Relaxed structures: Pm-3m KMgF3(100) on Pnma SrSnO3(010)

2 cells of KMgF3(100) on 1 of SrSnO3(010), with [01-1] along [001]; the film is strained by +2.4% and +2.4% in the plane and −1.0% along its normal. The learned potential PET-MAD placed the film on the substrate, for up to three pairs of terminations. DFT then relaxed up to 6 Å on each side of the interface, with the rest of the substrate held and the rest of the film rigid, and the same atoms of each slab alone.

The interface (30 F, 10 K, 10 Mg, 30 O, 10 Sn and 10 Sr atoms), relaxed in r2SCAN+rVV10:
100
Lattice="5.7181 0 0 0 5.7189 0 0 0 51.2" pbc="T T F"
O 1.213 1.623 6.625
O 1.645 4.479 6.638
Sn 2.814 2.834 6.877
Sn 0.049 5.696 6.88
O 4.166 1.301 7.079
O 4.414 4.16 7.079
Sr 5.685 2.729 8.801
Sr 2.895 5.586 8.802
O 0.363 0.06 8.875
O 2.499 2.912 8.873
O 4.093 1.233 10.596
O 4.484 4.094 10.592
Sn 5.715 0 10.887
Sn 2.863 2.859 10.887
O 1.242 1.615 11.163
O 1.617 4.475 11.163
Sr 2.83 0.148 12.901
O 3.24 2.789 12.901
Sr 0.029 3.007 12.901
O 5.338 5.648 12.901
O 1.242 1.615 14.639
O 1.617 4.475 14.639
Sn 0 0 14.921
Sn 2.859 2.859 14.921
O 4.101 1.244 15.203
O 4.476 4.103 15.203
O 0.38 0.071 16.942
Sr 5.689 2.712 16.942
O 2.479 2.93 16.942
Sr 2.888 5.571 16.942
O 4.101 1.244 18.68
O 4.476 4.103 18.68
Sn 0 0 18.962
Sn 2.859 2.859 18.962
O 1.242 1.615 19.244
O 1.617 4.475 19.244
Sr 2.834 0.156 20.971
O 3.232 2.781 20.976
Sr 0.025 3.015 20.971
O 5.345 5.639 20.976
O 1.201 1.653 22.735
O 1.658 4.512 22.737
Sn 2.864 2.855 22.999
Sn 5.714 5.715 22.999
O 4.061 1.199 23.245
O 4.516 4.059 23.247
Sr 0.029 2.713 24.947
Sr 2.83 5.573 24.947
O 0.308 0.059 24.997
O 2.551 2.915 24.997
F 4.244 1.367 26.835
F 4.333 4.226 26.833
Mg 2.829 2.831 26.93
Mg 0.03 5.691 26.93
F 1.385 1.456 27.12
F 1.474 4.315 27.118
F 2.962 2.841 28.909
F 5.615 5.699 28.91
K 5.71 2.853 28.954
K 2.867 5.712 28.954
F 1.43 1.416 30.852
F 4.29 1.417 30.906
Mg 2.868 2.846 30.875
F 1.43 4.275 30.853
F 4.288 4.277 30.907
Mg 5.71 5.705 30.875
K 0 2.846 32.837
F 2.859 2.846 32.837
F 0 5.705 32.837
K 2.859 5.705 32.837
F 1.43 1.416 34.792
F 4.289 1.416 34.792
Mg 2.859 2.846 34.792
F 1.43 4.275 34.792
F 4.289 4.275 34.792
Mg 0 5.705 34.792
K 0 2.846 36.746
F 2.859 2.846 36.746
F 0 5.705 36.746
K 2.859 5.705 36.746
F 1.43 1.416 38.701
F 4.289 1.416 38.701
Mg 2.859 2.846 38.701
F 1.43 4.275 38.701
F 4.289 4.275 38.701
Mg 0 5.705 38.701
K 5.716 2.844 40.645
K 2.857 5.704 40.645
F 2.859 2.847 40.663
F -0.001 5.707 40.663
F 1.431 1.417 42.613
F 4.29 1.418 42.614
Mg 2.858 2.846 42.634
F 1.431 4.277 42.614
F 4.29 4.276 42.613
Mg 5.717 5.706 42.634
K 0.002 2.849 44.483
K 2.861 5.708 44.483
F 2.857 2.848 44.587
F 5.716 5.708 44.587

The strained slab of Pm-3m KMgF3(100) alone (30 F, 10 K and 10 Mg atoms), relaxed in r2SCAN+rVV10:
50
Lattice="5.7181 0 0 0 5.7189 0 0 0 30.72" pbc="T T F"
F 1.431 1.415 6.515
F 4.29 1.417 6.513
F 1.429 4.275 6.513
F 4.285 4.279 6.516
Mg 2.859 2.846 6.621
Mg 0.001 5.706 6.62
K 0.001 2.847 8.481
F 2.857 2.846 8.542
F 0.002 5.705 8.541
K 2.86 5.708 8.477
F 1.43 1.415 10.494
F 4.288 1.414 10.492
Mg 2.86 2.845 10.502
F 1.43 4.273 10.493
F 4.289 4.274 10.493
Mg 0.001 5.704 10.502
K 0.001 2.845 12.458
F 2.86 2.845 12.458
F 0.001 5.704 12.458
K 2.86 5.704 12.458
F 1.43 1.415 14.412
F 4.289 1.415 14.412
Mg 2.86 2.845 14.412
F 1.43 4.274 14.412
F 4.289 4.274 14.412
Mg 0.001 5.704 14.412
K 0.001 2.845 16.366
F 2.86 2.845 16.366
F 0.001 5.704 16.366
K 2.86 5.704 16.366
F 1.43 1.415 18.321
F 4.289 1.415 18.321
Mg 2.86 2.845 18.321
F 1.43 4.274 18.321
F 4.289 4.274 18.321
Mg 0.001 5.704 18.321
F 2.859 2.846 20.284
K 5.717 2.843 20.265
F 0 5.705 20.284
K 2.858 5.703 20.265
F 1.431 1.416 22.233
F 4.29 1.417 22.234
F 1.431 4.276 22.234
F 4.29 4.275 22.233
Mg 2.859 2.845 22.254
Mg 0 5.705 22.254
K 0.003 2.848 24.103
K 2.862 5.707 24.103
F 2.858 2.847 24.207
F 5.717 5.707 24.207

The interface (30 F, 10 K, 10 Mg, 30 O, 10 Sn and 10 Sr atoms), relaxed in r2SCAN+rVV10:
100
Lattice="5.7181 0 0 0 5.7189 0 0 0 51.2" pbc="T T F"
O 0.296 0.087 6.611
O 2.564 2.946 6.612
Sr 0.093 2.667 6.786
Sr 2.773 5.524 6.787
O 4.036 1.17 8.411
O 4.541 4.031 8.407
Sn 2.87 2.846 8.625
Sn 5.71 5.705 8.623
O 1.186 1.665 8.903
O 1.673 4.523 8.902
Sr 2.837 0.162 10.681
O 3.232 2.777 10.654
Sr 0.024 3.024 10.681
O 5.347 5.635 10.653
O 1.242 1.615 12.393
O 1.617 4.475 12.393
Sn 0 0 12.675
Sn 2.859 2.859 12.675
O 4.101 1.244 12.957
O 4.476 4.103 12.957
O 0.38 0.071 14.695
Sr 5.689 2.712 14.695
O 2.479 2.93 14.695
Sr 2.888 5.571 14.695
O 4.101 1.244 16.433
O 4.476 4.103 16.433
Sn 0 0 16.715
Sn 2.859 2.859 16.715
O 1.242 1.615 16.998
O 1.617 4.475 16.998
Sr 2.83 0.148 18.736
O 3.24 2.789 18.736
Sr 0.029 3.007 18.736
O 5.338 5.648 18.736
O 1.232 1.626 20.483
O 1.627 4.485 20.484
Sn 5.712 0.002 20.747
Sn 2.865 2.861 20.747
O 4.087 1.229 21.037
O 4.49 4.089 21.038
O 0.345 0.048 22.76
Sr 5.697 2.743 22.819
O 2.513 2.904 22.759
Sr 2.879 5.603 22.818
O 4.204 1.323 24.6
O 4.372 4.182 24.598
Sn 2.83 2.831 24.76
Sn 0.028 5.69 24.76
O 1.329 1.504 24.993
O 1.528 4.363 24.99
K 2.851 0.01 26.873
F 3.008 2.841 26.894
K 0.006 2.87 26.873
F 5.568 5.699 26.894
F 1.428 1.424 28.825
F 1.429 4.283 28.826
F 4.29 1.425 28.909
Mg 2.868 2.854 28.872
F 4.286 4.284 28.911
Mg 5.708 5.713 28.872
K 0.003 2.852 30.822
F 2.833 2.852 30.829
F 0.025 5.713 30.829
K 2.855 5.713 30.822
F 1.429 1.423 32.788
F 4.288 1.423 32.788
Mg 2.858 2.852 32.788
F 1.429 4.282 32.788
F 4.288 4.282 32.788
Mg 5.717 5.712 32.788
F 2.858 2.852 34.743
K 5.717 2.852 34.743
K 2.858 5.712 34.743
F 5.717 5.712 34.743
F 1.429 1.423 36.697
F 4.288 1.423 36.697
Mg 2.858 2.852 36.697
F 1.429 4.282 36.697
F 4.288 4.282 36.697
Mg 5.717 5.712 36.697
F 2.858 2.852 38.652
K 5.717 2.852 38.652
K 2.858 5.712 38.652
F 5.717 5.712 38.652
F 1.428 1.424 40.616
F 4.286 1.42 40.618
Mg 2.861 2.853 40.608
F 1.427 4.279 40.618
F 4.287 4.283 40.616
Mg 0.002 5.712 40.608
F 2.858 2.854 42.566
K 5.715 2.853 42.626
F -0.001 5.713 42.566
K 2.856 5.712 42.626
Mg 2.857 2.853 44.488
Mg 5.716 5.713 44.488
F 1.426 1.425 44.591
F 4.284 1.421 44.591
F 1.425 4.281 44.591
F 4.285 4.284 44.591

The strained slab of Pm-3m KMgF3(100) alone (30 F, 10 K and 10 Mg atoms), relaxed in r2SCAN+rVV10:
50
Lattice="5.7181 0 0 0 5.7189 0 0 0 30.72" pbc="T T F"
F 2.857 2.852 6.518
F 5.717 5.711 6.518
K 0 2.852 6.621
K 2.859 5.712 6.621
F 1.429 1.421 8.493
F 4.287 1.421 8.493
Mg 2.858 2.851 8.465
F 1.428 4.281 8.493
F 4.288 4.281 8.493
Mg 5.717 5.711 8.465
F 2.858 2.851 10.44
F 5.717 5.711 10.44
K 0 2.852 10.456
K 2.859 5.711 10.456
F 1.429 1.421 12.402
F 4.288 1.421 12.402
Mg 2.859 2.851 12.402
F 1.429 4.281 12.402
F 4.288 4.281 12.402
Mg 0 5.71 12.402
K 0 2.851 14.357
F 2.859 2.851 14.357
F 0 5.71 14.357
K 2.859 5.71 14.357
F 1.429 1.421 16.311
F 4.288 1.421 16.311
Mg 2.859 2.851 16.311
F 1.429 4.281 16.311
F 4.288 4.281 16.311
Mg 0 5.71 16.311
K 0 2.851 18.265
F 2.859 2.851 18.265
F 0 5.71 18.265
K 2.859 5.71 18.265
F 1.428 1.422 20.23
F 4.287 1.418 20.232
Mg 2.862 2.851 20.222
F 1.427 4.277 20.232
F 4.287 4.281 20.23
Mg 0.003 5.71 20.222
F 2.859 2.852 22.18
K 5.716 2.851 22.239
F 0 5.712 22.18
K 2.857 5.71 22.239
Mg 2.858 2.852 24.102
Mg 5.717 5.711 24.102
F 1.427 1.423 24.205
F 4.284 1.42 24.205
F 1.425 4.279 24.205
F 4.286 4.283 24.205

The interface (30 F, 10 K, 10 Mg, 30 O, 10 Sn and 10 Sr atoms), relaxed in r2SCAN+rVV10:
100
Lattice="5.7181 0 0 0 5.7189 0 0 0 51.2" pbc="T T F"
O 0.296 0.087 6.521
O 2.564 2.946 6.522
Sr 0.093 2.667 6.696
Sr 2.773 5.524 6.696
O 4.036 1.17 8.321
O 4.541 4.031 8.317
Sn 2.87 2.846 8.535
Sn 5.71 5.705 8.533
O 1.186 1.665 8.813
O 1.673 4.523 8.812
Sr 2.837 0.162 10.591
O 3.232 2.777 10.563
Sr 0.024 3.024 10.591
O 5.347 5.635 10.563
O 1.242 1.615 12.303
O 1.617 4.475 12.303
Sn 0 0 12.585
Sn 2.859 2.859 12.585
O 4.101 1.244 12.867
O 4.476 4.103 12.867
O 0.38 0.071 14.605
Sr 5.689 2.712 14.605
O 2.479 2.93 14.605
Sr 2.888 5.571 14.605
O 4.101 1.244 16.343
O 4.476 4.103 16.343
Sn 0 0 16.625
Sn 2.859 2.859 16.625
O 1.242 1.615 16.908
O 1.617 4.475 16.908
Sr 2.83 0.148 18.646
O 3.24 2.789 18.646
Sr 0.029 3.007 18.646
O 5.338 5.648 18.646
O 1.224 1.637 20.442
O 1.648 4.505 20.403
Sn 2.878 2.871 20.659
Sn 5.704 5.716 20.658
O 4.535 4.045 20.873
O 4.072 1.214 20.973
Sr 0.015 2.785 22.748
O 2.567 2.983 22.673
O 0.274 5.66 22.673
Sr 2.843 5.637 22.76
O 4.308 4.254 24.391
O 1.469 1.381 24.563
Sn 2.852 2.837 24.675
Sn 0.036 5.673 24.678
O 4.323 1.414 24.904
O 1.445 4.258 25.051
F 2.919 2.853 26.865
F 5.716 5.689 26.867
Mg 4.323 1.418 27.031
Mg 1.464 4.275 27.067
F 0.034 2.836 27.231
F 2.892 5.711 27.225
K 1.463 1.415 29.01
F 4.321 1.415 29.002
F 1.464 4.276 29.014
K 4.324 4.277 29.009
Mg 4.323 1.416 30.967
F 0.035 2.846 30.976
F 2.893 2.845 30.962
Mg 1.464 4.275 30.974
F 0.035 5.705 30.961
F 2.894 5.704 30.977
K 1.465 1.416 32.93
F 4.324 1.416 32.93
F 1.465 4.275 32.93
K 4.324 4.275 32.93
Mg 4.324 1.416 34.885
F 0.035 2.845 34.885
F 2.894 2.845 34.885
Mg 1.465 4.275 34.885
F 0.035 5.705 34.885
F 2.894 5.705 34.885
K 1.465 1.416 36.839
F 4.324 1.416 36.839
F 1.465 4.275 36.839
K 4.324 4.275 36.839
Mg 4.324 1.416 38.794
F 0.035 2.845 38.794
F 2.894 2.845 38.794
Mg 1.465 4.275 38.794
F 0.035 5.705 38.794
F 2.894 5.705 38.794
K 1.462 1.414 40.738
K 4.321 4.274 40.738
F 4.323 1.417 40.756
F 1.464 4.276 40.756
Mg 4.322 1.416 42.727
F 0.036 2.846 42.706
F 2.895 2.847 42.707
Mg 1.464 4.276 42.727
F 0.036 5.706 42.707
F 2.895 5.705 42.706
K 1.466 1.419 44.576
K 4.325 4.278 44.576
F 4.322 1.418 44.68
F 1.463 4.278 44.68
